Relaxed structures: I4/mmm In(101) on P-3c1 Mg4Ta2O9(0001)

7 cells of In(101) on 3 of Mg4Ta2O9(0001), with [3-1-3] along [1-100]; the film is strained by +1.7% and +1.0% in the plane and −2.1% along its normal. The learned potential PET-MAD placed the film on the substrate, for up to three pairs of terminations. DFT then relaxed up to 6 Å on each side of the interface, with the rest of the substrate held and the rest of the film rigid, and the same atoms of each slab alone.

The interface (In35Mg36O81Ta18), relaxed in r2SCAN+rVV10:
170
Lattice="0 8.8946 0 -7.7029 -4.4473 0 0 0 46.08" pbc="T T F"
Mg -5.136 2.961 6.691
Mg 0 2.961 6.691
Mg -2.568 7.409 6.691
O -5.867 -1.52 7.079
O -3.458 0.121 7.079
O -6.083 1.387 7.076
O -0.947 1.387 7.076
O -3.299 2.927 7.079
O -6.026 4.568 7.079
O -0.89 4.568 7.079
O -3.515 5.834 7.076
O -0.732 7.375 7.079
Ta -5.136 -0.004 7.909
Ta -2.568 4.443 7.909
Ta -0.001 8.89 7.909
Mg -2.568 1.479 8.441
Mg -5.136 5.926 8.441
Mg -0.001 5.926 8.441
O -6.956 -3.149 9.395
O -4.386 -1.299 9.397
O -6.635 -0.003 9.395
O -1.5 -0.003 9.395
O -4.389 1.298 9.395
O -6.954 3.148 9.397
O -1.819 3.148 9.397
O -4.067 4.444 9.395
O -1.821 5.745 9.395
Mg -2.569 -1.483 10.263
Mg -5.136 2.964 10.263
Mg -0.001 2.964 10.263
Ta -5.135 0 10.889
Ta 0 0 10.889
Ta -2.567 4.447 10.889
O -6.103 -1.423 11.709
O -3.419 -0.127 11.709
O -5.883 1.55 11.709
O -0.748 1.55 11.709
O -3.536 3.025 11.709
O -5.987 4.32 11.709
O -0.851 4.32 11.709
O -3.316 5.997 11.709
O -0.968 7.472 11.709
Mg -5.135 -2.965 12.662
Mg -2.568 1.482 12.662
Mg 0 5.93 12.662
Mg -2.568 -1.482 13.113
Mg -5.135 2.965 13.113
Mg 0 2.965 13.113
O -6.735 -3.025 14.066
O -4.387 -1.55 14.066
O -6.852 0.127 14.066
O -1.716 0.127 14.066
O -4.167 1.423 14.066
O -6.955 2.897 14.066
O -1.819 2.897 14.066
O -4.284 4.574 14.066
O -1.6 5.87 14.066
Ta -5.135 0 14.876
Ta 0 0 14.876
Ta -2.568 4.447 14.876
Mg -5.135 -2.965 15.545
Mg -2.568 1.482 15.545
Mg 0 5.93 15.545
O -5.878 -1.287 16.378
O -3.65 0 16.378
O -5.878 1.287 16.378
O -0.743 1.287 16.378
O -3.31 3.161 16.378
O -6.217 4.447 16.378
O -1.082 4.447 16.378
O -3.31 5.734 16.378
O -0.743 7.608 16.378
Mg -2.568 -1.482 17.21
Mg -5.135 2.965 17.21
Mg 0 2.965 17.21
Ta -5.135 0 17.879
Ta 0 0 17.879
Ta -2.568 4.447 17.879
O -6.955 -2.897 18.689
O -4.167 -1.423 18.689
O -6.852 -0.127 18.689
O -1.716 -0.127 18.689
O -4.387 1.55 18.689
O -6.735 3.025 18.689
O -1.6 3.025 18.689
O -4.284 4.32 18.689
O -1.819 5.997 18.689
Mg -5.135 -2.965 19.642
Mg -2.568 1.482 19.642
Mg 0 5.93 19.642
Mg -2.568 -1.482 20.093
Mg -5.135 2.965 20.093
Mg 0 2.965 20.093
O -5.883 -1.55 21.046
O -3.419 0.127 21.046
O -6.103 1.423 21.046
O -0.968 1.423 21.046
O -3.316 2.898 21.046
O -5.987 4.574 21.046
O -0.851 4.574 21.046
O -3.536 5.87 21.046
O -0.748 7.345 21.046
Ta -7.7 -4.445 21.856
Ta -5.138 0.002 21.856
Ta -2.567 4.444 21.856
Mg -5.13 -2.956 22.516
Mg -2.563 1.474 22.515
Mg -0.011 5.93 22.516
O -4.397 1.312 23.347
O -6.936 3.153 23.346
O -4.073 4.43 23.345
O -6.946 -3.155 23.366
O -4.382 -1.277 23.37
O -6.632 0.01 23.367
O -1.484 -0.015 23.368
O -1.828 3.146 23.366
O -1.84 5.74 23.367
Mg -5.135 2.966 24.227
Mg -0.001 2.966 24.339
Mg -2.568 -1.482 24.352
Ta -5.125 0.018 24.839
Ta -7.694 4.429 24.839
Ta -2.588 4.449 24.84
O -6.073 -1.359 25.674
O -3.448 -0.066 25.659
O -0.711 1.494 25.664
O -5.895 1.553 25.718
O -3.537 3.016 25.716
O -5.981 4.329 25.719
O -0.919 4.318 25.666
O -3.354 5.945 25.652
O -0.905 7.466 25.653
Mg -5.157 -2.892 26.317
Mg -2.493 1.471 26.305
Mg -0.055 5.875 26.315
In -5.15 2.961 27.507
In -6.416 -0.269 28.87
In -7.212 -3.428 28.962
In -3.199 0.134 28.982
In -1.997 3.23 28.977
In -3.828 5.86 29.033
In -0.726 6.993 29.071
In -3.461 2.312 31.44
In -1.101 -0.007 31.544
In -6.514 1.806 31.479
In -5.42 4.831 31.507
In -7.656 -1.42 31.559
In -4.446 -0.855 31.56
In -2.019 5.492 31.556
In -5.541 -1.911 34.156
In -2.24 -1.276 34.156
In -4.44 1.266 34.156
In -1.139 1.901 34.156
In -6.641 3.807 34.156
In -3.34 4.442 34.156
In -0.039 5.078 34.156
In -6.995 -3.208 36.723
In -5.895 -0.031 36.723
In -2.594 0.604 36.723
In -4.794 3.146 36.723
In -1.493 3.781 36.723
In -3.694 6.322 36.723
In -0.393 6.958 36.723
In -7.361 -1.319 39.396
In -4.06 -0.684 39.396
In -0.759 -0.048 39.396
In -6.261 1.858 39.396
In -2.959 2.493 39.396
In -5.16 5.034 39.396
In -1.859 5.67 39.396

The strained slab of I4/mmm In(101) alone (In35), relaxed in r2SCAN+rVV10:
35
Lattice="0 8.8946 0 -7.7029 -4.4473 0 0 0 24" pbc="T T F"
In -7.543 -3.589 6.716
In -6.445 -0.413 6.716
In -3.142 0.221 6.715
In -5.343 2.763 6.714
In -2.043 3.396 6.715
In -4.242 5.941 6.715
In -0.942 6.575 6.713
In -4.468 -0.895 9.371
In -1.167 -0.259 9.371
In -6.669 1.648 9.371
In -3.369 2.282 9.371
In -0.066 2.917 9.372
In -5.566 4.824 9.372
In -2.265 5.459 9.371
In -5.863 -2.104 11.989
In -2.562 -1.469 11.989
In -4.763 1.073 11.989
In -1.462 1.708 11.989
In -6.964 3.614 11.989
In -3.663 4.249 11.989
In -0.361 4.885 11.989
In -7.318 -3.401 14.556
In -6.218 -0.224 14.556
In -2.916 0.411 14.556
In -5.117 2.953 14.556
In -1.816 3.588 14.556
In -4.017 6.129 14.556
In -0.715 6.765 14.556
In -7.684 -1.512 17.229
In -4.383 -0.877 17.229
In -1.081 -0.241 17.229
In -6.583 1.665 17.229
In -3.282 2.3 17.229
In -5.483 4.841 17.229
In -2.182 5.477 17.229
